Relaxed surfaces of Sc5ZrN6 (C2/m)

Miller indices refer to the conventional cell with roughly a = 5.6 Å, b = 9.6 Å, c = 5.6 Å, beta = 109.5°. A slab's termination, or an adsorbate's site, needn't be the most stable one. Unless it was free, the lattice is the bulk crystal's, which may come from another functional.

A (131) slab (24 N, 20 Sc and 4 Zr atoms), relaxed in RPBE:
48
Lattice="7.2006 0 0 2.8802 8.6415 0 0 0 21.8584" pbc="T T F"
N 0.725 2.161 7.533
N 3.605 3.624 7.526
N 6.46 5.05 7.529
N 2.182 6.472 7.525
N 5.033 7.901 7.528
Sc 0.012 0.011 7.584
N 5.039 0.719 7.56
Sc 2.864 1.447 7.58
Sc 5.773 2.88 7.583
Sc 8.633 4.309 7.593
Zr 4.314 5.761 7.613
Sc 7.205 7.196 7.586
N 4.32 5.763 9.742
N 7.193 0.004 9.778
Zr 5.04 0.723 9.787
N 2.889 1.435 9.771
Sc 0.727 2.158 9.786
N 5.757 2.869 9.772
Sc 3.598 3.591 9.793
N 8.637 4.32 9.783
Sc 6.488 5.036 9.798
Sc 9.352 6.484 9.797
N 7.203 7.211 9.773
Sc 5.036 7.933 9.803
Sc 7.193 0.005 12.06
N 5.044 0.721 12.075
Sc 2.883 1.45 12.066
N 0.724 2.172 12.087
Sc 5.753 2.883 12.072
N 3.592 3.606 12.088
Zr 1.441 4.318 12.072
N 6.488 5.036 12.081
Sc 4.325 5.749 12.055
N 2.157 6.471 12.085
Sc 7.21 7.198 12.061
N 5.04 7.92 12.117
Zr 5.047 7.921 14.246
Sc 5.048 0.732 14.265
N 2.876 1.417 14.333
Sc 7.908 2.161 14.275
N 5.756 2.879 14.325
Sc 3.616 3.593 14.279
N 1.441 4.322 14.299
Sc 6.468 5.03 14.274
N 4.328 5.781 14.33
Sc 9.357 6.487 14.272
N 7.178 7.21 14.333
N 2.901 8.633 14.329

A (131) slab with CO added as an adsorbate (1 C, 24 N, 1 O, 20 Sc and 4 Zr atoms), relaxed in RPBE with the first 24 atoms held:
50
Lattice="7.2006 0 0 2.8802 8.6415 0 0 0 21.8584" pbc="T T F"
Sc 0.012 0.011 6.334
N 5.039 0.719 6.31
Sc 2.864 1.447 6.33
N 0.725 2.161 6.283
Sc 5.773 2.88 6.333
N 3.605 3.624 6.276
Sc 8.633 4.309 6.343
N 6.46 5.05 6.279
N 2.182 6.472 6.275
Sc 7.205 7.196 6.336
N 5.033 7.901 6.278
Zr 4.314 5.761 6.363
N 7.193 0.004 8.528
Zr 5.04 0.723 8.537
N 2.889 1.435 8.521
Sc 0.727 2.158 8.536
N 5.757 2.869 8.522
Sc 3.598 3.591 8.543
N 8.637 4.32 8.533
Sc 6.488 5.036 8.548
N 4.32 5.763 8.492
Sc 9.352 6.484 8.547
N 7.203 7.211 8.523
Sc 5.036 7.933 8.553
N 5.038 0.722 10.817
Sc 2.877 1.432 10.819
N 0.723 2.172 10.831
Sc 5.751 2.883 10.815
N 3.591 3.607 10.827
Zr 1.443 4.32 10.814
N 6.487 5.038 10.826
Sc 4.329 5.768 10.81
N 2.161 6.469 10.829
Sc 7.191 7.205 10.814
N 5.039 7.919 10.837
Sc 2.889 8.638 10.812
Sc 5.058 0.733 13.005
Sc 7.906 2.165 13.019
Sc 3.615 3.594 13.016
N 1.44 4.32 13.035
Sc 6.469 5.026 13.018
Sc 9.346 6.487 13.015
N 0.002 -0.001 13.065
N 2.879 1.431 13.069
N 5.759 2.88 13.06
N 4.326 5.766 13.067
N 7.198 7.203 13.07
Zr 5.047 7.922 13.067
C 5.08 7.871 15.529
O 5.116 7.821 16.679

A (131) slab with CO added as an adsorbate (1 C, 24 N, 1 O, 20 Sc and 4 Zr atoms), relaxed in RPBE with the first 24 atoms held:
50
Lattice="7.2006 0 0 2.8802 8.6415 0 0 0 21.8584" pbc="T T F"
Sc 0.012 0.011 6.334
N 5.039 0.719 6.31
Sc 2.864 1.447 6.33
N 0.725 2.161 6.283
Sc 5.773 2.88 6.333
N 3.605 3.624 6.276
Sc 8.633 4.309 6.343
N 6.46 5.05 6.279
N 2.182 6.472 6.275
Sc 7.205 7.196 6.336
N 5.033 7.901 6.278
Zr 4.314 5.761 6.363
N 7.193 0.004 8.528
Zr 5.04 0.723 8.537
N 2.889 1.435 8.521
Sc 0.727 2.158 8.536
N 5.757 2.869 8.522
Sc 3.598 3.591 8.543
N 8.637 4.32 8.533
Sc 6.488 5.036 8.548
N 4.32 5.763 8.492
Sc 9.352 6.484 8.547
N 7.203 7.211 8.523
Sc 5.036 7.933 8.553
N 5.041 0.715 10.824
Sc 2.88 1.433 10.8
N 7.92 2.174 10.841
Sc 5.734 2.894 10.816
N 3.593 3.621 10.833
Zr 1.458 4.314 10.818
N 6.481 5.04 10.827
Sc 4.323 5.752 10.806
N 2.166 6.464 10.83
Sc 7.187 7.2 10.809
Sc 2.894 8.638 10.806
N 5.039 7.917 10.87
N 2.893 1.466 12.922
Sc 5.132 0.675 13.002
Sc 7.815 2.208 13.023
N 8.629 4.337 13.032
Sc 6.491 5.042 13.011
Sc 9.329 6.478 13.012
N 5.77 2.883 13.058
N 4.33 5.785 13.11
N 7.194 7.197 13.06
Zr 5.027 7.876 13.112
N 10.074 8.631 13.059
Sc 3.636 3.648 13.171
C 2.797 1.22 14.282
O 3.087 2.209 15.066

A (131) slab with CO added as an adsorbate (1 C, 24 N, 1 O, 20 Sc and 4 Zr atoms), relaxed in RPBE with the first 24 atoms held:
50
Lattice="7.2006 0 0 2.8802 8.6415 0 0 0 21.8584" pbc="T T F"
Sc 0.012 0.011 6.334
N 5.039 0.719 6.31
Sc 2.864 1.447 6.33
N 0.725 2.161 6.283
Sc 5.773 2.88 6.333
N 3.605 3.624 6.276
Sc 8.633 4.309 6.343
N 6.46 5.05 6.279
N 2.182 6.472 6.275
Sc 7.205 7.196 6.336
N 5.033 7.901 6.278
Zr 4.314 5.761 6.363
N 7.193 0.004 8.528
Zr 5.04 0.723 8.537
N 2.889 1.435 8.521
Sc 0.727 2.158 8.536
N 5.757 2.869 8.522
Sc 3.598 3.591 8.543
N 8.637 4.32 8.533
Sc 6.488 5.036 8.548
N 4.32 5.763 8.492
Sc 9.352 6.484 8.547
N 7.203 7.211 8.523
Sc 5.036 7.933 8.553
Sc 7.195 0.017 10.801
N 5.038 0.715 10.831
Sc 2.878 1.47 10.833
N 7.923 2.176 10.83
Sc 5.759 2.881 10.806
N 3.582 3.606 10.834
Zr 1.447 4.301 10.831
N 6.494 5.04 10.842
Sc 4.319 5.735 10.806
N 2.162 6.468 10.823
Sc 7.21 7.196 10.78
N 5.034 7.926 10.857
N 5.742 2.879 12.936
Sc 5.018 0.618 13.014
N 1.469 4.343 13.049
Sc 6.512 5.144 13.032
Sc 2.186 6.486 13.002
Zr 5.012 7.93 12.976
N 2.857 1.403 13.082
N 4.334 5.8 13.058
N 7.187 7.206 13.074
N 2.893 8.612 13.056
Sc 0.717 2.146 13.151
Sc 3.566 3.623 13.188
C 5.955 2.829 14.307
O 4.948 3.204 15.041
